Relaxed structures: TaPt8

In TaPt8, a fraction x of the Pt atoms was replaced by Ag. Every composition used one cell of 9 atoms with 8 of these sites, and the atoms and the lattice relaxed.

TaPt8 (I4/mmm), relaxed in TM (VASP):
{"group": "I4/mmm", "cell": {"a": 8.36, "c": 3.915}, "sites": [["Pt", "8h", 0.1628, 0.1628, 0.5], ["Pt", "8i", 0, 0.3303, 0], ["Ta", "2a", 0, 0, 0]]}

TaAg5Pt3 (Imm2), relaxed in r2SCAN (VASP):
{"group": "Imm2", "cell": {"a": 4.014, "b": 8.696, "c": 8.589}, "sites": [["Ag", "2a", 0, 0, 0.3428], ["Ag", "4d", 0, 0.3212, 0.3257], ["Ag", "4d", 0, 0.3381, 0.0015], ["Pt", "2a", 0, 0, 0.6995], ["Pt", "4d", 0, 0.3437, 0.647], ["Ta", "2a", 0, 0, 0.0092]]}

TaAg5Pt3 (Imm2), relaxed in TM (VASP):
{"group": "Imm2", "cell": {"a": 4.003, "b": 8.563, "c": 8.502}, "sites": [["Ag", "2a", 0, 0, 0.3411], ["Ag", "4d", 0, 0.3262, 0.3278], ["Ag", "4d", 0, 0.3368, 0.0006], ["Pt", "2a", 0, 0, 0.6908], ["Pt", "4d", 0, 0.3416, 0.6513], ["Ta", "2a", 0, 0, 0.0088]]}

TaAg8 (I4/mmm), relaxed in TM (VASP):
{"group": "I4/mmm", "cell": {"a": 8.829, "c": 3.902}, "sites": [["Ag", "8h", 0.1652, 0.1652, 0.5], ["Ag", "8i", 0, 0.3322, 0], ["Ta", "2a", 0, 0, 0]]}
